Relaxed point defects in RuSi (P213)

Each is one defect in a periodic cell, named by the atoms that it adds and removes. Nearby atoms may have rearranged, and its site needn't be the most stable one. Unless it was free, the lattice is the bulk crystal's, which may come from another functional.

Rh in place of one Ru atom (RhRu79Si80, charge +1), relaxed in r2SCAN:
160
Lattice="4.7053 9.4105 9.4105 9.4105 -4.7053 9.4105 4.7053 9.4105 -9.4105" pbc="T T T"
Ru 6.502 8.861 -6.502
Si 5.123 7.474 -5.119
Si 7.473 9 -4.29
Si 7.472 13.706 -4.285
Ru 5.27 5.27 -4.139
Ru 5.27 9.974 -4.14
Ru 4.141 7.623 -2.918
Ru 8.846 7.623 -2.918
Ru 8.846 12.326 -2.916
Si 6.645 6.646 -2.766
Si 6.645 11.349 -2.763
Si 4.293 5.12 -1.938
Si 8.996 5.119 -1.939
Si 9 9.822 -1.935
Si 8.997 14.525 -1.936
Ru 6.492 4.141 -1.787
Ru 6.495 8.847 -1.787
Ru 11.204 8.844 -1.783
Ru 2.909 1.798 -0.551
Ru 7.622 6.494 -0.566
Ru 12.336 6.491 -0.556
Ru 7.624 11.198 -0.563
Si 5.119 2.768 -0.413
Si 5.119 7.473 -0.413
Si 9.822 7.473 -0.413
Si 9.825 12.175 -0.412
Si 2.769 4.3 0.418
Si 7.471 4.294 0.415
Si 12.157 4.281 0.413
Si 7.471 8.998 0.415
Si 12.178 8.998 0.421
Si 7.47 13.702 0.416
Rh 0.558 0.557 0.562
Ru 5.27 5.27 0.567
Ru 9.973 5.272 0.566
Ru 5.27 9.975 0.567
Ru 9.977 9.973 0.57
Ru 9.974 14.678 0.571
Ru 4.141 2.919 1.79
Ru 8.846 2.919 1.788
Ru 4.14 7.623 1.788
Ru 8.846 7.622 1.789
Ru 13.566 7.613 1.798
Ru 8.846 12.327 1.788
Ru 8.853 17.044 1.784
Si 1.946 1.946 1.946
Si 6.648 1.94 1.939
Si 6.645 6.645 1.939
Si 11.351 6.644 1.939
Si 6.644 11.351 1.939
Si 11.35 11.351 1.939
Si 11.349 16.058 1.937
Si 4.299 0.417 2.77
Si 4.295 5.122 2.769
Si 8.997 5.119 2.769
Si 13.697 5.113 2.791
Si 8.997 9.822 2.768
Si 13.703 9.823 2.769
Si 8.997 14.527 2.768
Ru 6.494 4.141 2.919
Ru 11.201 4.145 2.917
Ru 6.493 8.846 2.918
Ru 11.201 8.844 2.917
Ru 11.2 13.551 2.919
Ru 2.92 1.791 4.142
Ru 7.624 1.789 4.143
Ru 12.332 1.794 4.137
Ru 7.621 6.495 4.143
Ru 12.327 6.497 4.142
Ru 7.622 11.199 4.141
Ru 12.328 11.198 4.139
Ru 12.324 15.908 4.136
Si 5.123 2.767 4.296
Si 9.824 2.769 4.291
Si 5.119 7.471 4.29
Si 9.82 7.474 4.292
Si 14.532 7.474 4.299
Si 9.823 12.177 4.292
Si 14.529 12.178 4.292
Si 7.474 -0.412 5.121
Si 7.472 4.294 5.121
Si 12.174 4.293 5.123
Si 7.472 8.999 5.118
Si 12.176 9 5.121
Si 7.475 13.705 5.117
Si 12.177 13.706 5.118
Ru 5.272 0.563 5.274
Ru 9.98 0.565 5.274
Ru 5.271 5.269 5.274
Ru 9.976 5.272 5.273
Ru 5.273 9.974 5.27
Ru 9.975 9.976 5.273
Ru 14.68 9.975 5.273
Ru 14.68 14.682 5.271
Ru 8.849 -1.79 6.496
Ru 8.847 2.919 6.494
Ru 4.142 7.62 6.494
Ru 8.843 7.626 6.497
Ru 13.55 7.624 6.495
Ru 8.843 12.326 6.495
Ru 13.55 12.33 6.492
Si 6.646 -2.766 6.645
Si 6.646 1.94 6.645
Si 11.351 1.943 6.643
Si 6.643 6.647 6.645
Si 11.349 6.646 6.647
Si 6.644 11.35 6.646
Si 11.351 11.351 6.644
Si 16.054 11.35 6.643
Si 8.997 0.416 7.471
Si 8.997 5.119 7.475
Si 13.703 5.119 7.475
Si 8.998 9.829 7.475
Si 13.703 9.824 7.475
Ru 11.202 -0.563 7.624
Ru 6.494 4.14 7.626
Ru 11.199 4.143 7.625
Ru 11.198 8.848 7.624
Ru 15.904 8.846 7.624
Ru 6.489 8.855 7.634
Ru 15.905 13.554 7.621
Ru 7.623 1.787 8.847
Ru 12.328 1.79 8.845
Ru 7.619 6.497 8.848
Ru 12.327 6.496 8.847
Ru 12.326 11.201 8.846
Ru 17.029 11.2 8.847
Si 9.817 -1.916 8.992
Si 9.823 2.768 8.997
Si 5.116 7.452 8.982
Si 9.825 7.47 8.996
Si 14.529 7.472 8.998
Si 14.526 12.178 8.995
Si 7.472 4.294 9.827
Si 12.177 4.295 9.826
Si 7.494 8.995 9.819
Si 12.178 9 9.825
Ru 9.975 0.563 9.978
Ru 9.974 5.272 9.979
Ru 9.973 9.975 9.976
Ru 14.68 9.976 9.978
Ru 8.846 2.918 11.199
Ru 8.846 7.624 11.201
Ru 13.552 7.624 11.199
Si 11.35 1.942 11.35
Si 16.056 11.352 11.347
Si 11.352 6.645 11.35
Si 8.998 5.117 12.179
Si 13.703 5.119 12.177
Si 13.703 9.824 12.179
Ru 11.2 -0.564 12.332
Ru 11.2 4.141 12.33
Ru 11.2 8.847 12.33
Ru 15.905 8.848 12.329
Ru 12.327 1.788 13.552
Ru 12.328 6.495 13.552
Si 9.825 7.473 13.703
Si 14.53 7.473 13.701
Si 12.177 4.294 14.529
Si 13.689 5.117 16.864

Rh in place of one Ru atom (RhRu79Si80, atomic moments summing to 1 μB), relaxed in r2SCAN:
160
Lattice="4.7053 9.4105 9.4105 9.4105 -4.7053 9.4105 4.7053 9.4105 -9.4105" pbc="T T T"
Ru 6.508 8.871 -6.494
Si 5.122 7.475 -5.127
Si 7.476 9.003 -4.292
Si 7.473 13.704 -4.289
Ru 5.274 5.277 -4.14
Ru 5.272 9.974 -4.139
Ru 4.145 7.625 -2.916
Ru 8.847 7.625 -2.92
Ru 8.849 12.33 -2.913
Si 6.647 6.649 -2.769
Si 6.647 11.35 -2.764
Si 4.295 5.119 -1.941
Si 8.998 5.12 -1.939
Si 9 9.825 -1.936
Si 8.998 14.528 -1.936
Ru 6.496 4.144 -1.788
Ru 6.495 8.849 -1.787
Ru 11.203 8.847 -1.785
Ru 7.625 6.498 -0.567
Ru 12.329 6.496 -0.557
Ru 7.624 11.199 -0.563
Ru 2.93 1.813 -0.547
Si 5.125 2.773 -0.412
Si 5.12 7.474 -0.414
Si 9.824 7.474 -0.414
Si 9.825 12.178 -0.411
Si 2.773 4.294 0.416
Si 7.474 4.297 0.414
Si 12.167 4.282 0.416
Si 7.472 8.999 0.415
Si 12.178 8.999 0.419
Si 7.47 13.704 0.415
Rh 0.536 0.578 0.558
Ru 5.273 5.272 0.568
Ru 9.974 5.272 0.566
Ru 5.271 9.976 0.567
Ru 9.977 9.975 0.569
Ru 9.975 14.676 0.567
Ru 4.147 2.922 1.798
Ru 8.847 2.919 1.787
Ru 4.141 7.624 1.787
Ru 8.846 7.623 1.789
Ru 13.562 7.62 1.795
Ru 8.846 12.329 1.789
Ru 8.84 17.016 1.784
Si 1.952 1.937 1.937
Si 6.648 1.942 1.94
Si 6.647 6.647 1.94
Si 11.352 6.645 1.938
Si 6.645 11.351 1.94
Si 11.351 11.353 1.939
Si 11.341 16.067 1.941
Si 4.294 0.419 2.771
Si 4.297 5.122 2.769
Si 8.998 5.12 2.769
Si 13.697 5.1 2.781
Si 8.999 9.823 2.769
Si 13.705 9.824 2.768
Si 8.994 14.534 2.769
Ru 6.498 4.144 2.92
Ru 11.199 4.142 2.916
Ru 6.494 8.848 2.919
Ru 11.201 8.845 2.917
Ru 11.198 13.552 2.918
Ru 2.92 1.799 4.147
Ru 7.624 1.791 4.141
Ru 7.624 6.497 4.144
Ru 12.33 6.493 4.138
Ru 7.624 11.198 4.139
Ru 12.328 11.199 4.14
Ru 12.327 15.905 4.136
Ru 12.327 1.791 4.156
Si 5.124 2.77 4.296
Si 9.826 2.767 4.292
Si 5.118 7.473 4.291
Si 9.824 7.473 4.294
Si 14.533 7.471 4.294
Si 9.825 12.179 4.289
Si 14.53 12.178 4.291
Si 7.475 -0.411 5.121
Si 7.474 4.296 5.121
Si 12.177 4.29 5.121
Si 7.473 8.998 5.123
Si 12.177 8.999 5.12
Si 7.472 13.706 5.12
Si 12.179 13.707 5.118
Ru 5.273 0.566 5.274
Ru 9.971 0.563 5.275
Ru 5.272 5.271 5.274
Ru 9.979 5.27 5.273
Ru 5.276 9.976 5.273
Ru 9.976 9.974 5.273
Ru 14.681 9.974 5.271
Ru 14.682 14.681 5.272
Ru 8.849 -1.791 6.498
Ru 8.848 2.92 6.494
Ru 4.136 7.622 6.49
Ru 8.851 7.625 6.498
Ru 13.549 7.622 6.492
Ru 8.85 12.329 6.484
Ru 13.552 12.329 6.492
Si 6.646 -2.765 6.645
Si 6.647 1.942 6.644
Si 11.353 1.941 6.642
Si 6.646 6.65 6.645
Si 11.349 6.648 6.645
Si 11.349 11.354 6.643
Si 16.053 11.351 6.641
Si 6.654 11.347 6.652
Si 8.998 0.415 7.472
Si 8.998 5.122 7.475
Si 13.703 5.12 7.473
Si 8.994 9.831 7.475
Si 13.703 9.823 7.473
Ru 11.201 -0.562 7.623
Ru 6.496 4.141 7.626
Ru 11.201 4.142 7.624
Ru 6.486 8.847 7.632
Ru 15.904 8.844 7.624
Ru 11.2 8.851 7.625
Ru 15.906 13.555 7.623
Ru 7.624 1.789 8.847
Ru 12.329 1.789 8.846
Ru 7.619 6.497 8.848
Ru 12.328 6.497 8.847
Ru 12.33 11.202 8.845
Ru 17.029 11.199 8.839
Si 9.821 -1.917 8.993
Si 9.825 2.768 8.997
Si 5.111 7.459 8.987
Si 9.823 7.474 8.995
Si 14.528 7.473 8.999
Si 14.53 12.177 8.996
Si 7.472 4.296 9.827
Si 12.177 4.296 9.825
Si 7.479 9.013 9.823
Si 12.178 9.001 9.826
Ru 9.977 0.564 9.978
Ru 9.974 5.273 9.979
Ru 9.978 9.979 9.978
Ru 14.68 9.976 9.979
Ru 8.847 2.919 11.198
Ru 8.842 7.63 11.195
Ru 13.55 7.623 11.2
Si 11.352 1.941 11.349
Si 11.349 6.647 11.351
Si 16.056 11.346 11.356
Si 8.998 5.12 12.177
Si 13.703 5.121 12.178
Si 13.703 9.823 12.18
Ru 11.2 -0.566 12.327
Ru 11.2 4.142 12.328
Ru 11.199 8.849 12.329
Ru 15.906 8.847 12.33
Ru 12.328 1.788 13.549
Ru 12.329 6.496 13.554
Si 9.824 7.472 13.699
Si 14.53 7.473 13.704
Si 12.177 4.295 14.528
Si 13.691 5.118 16.871
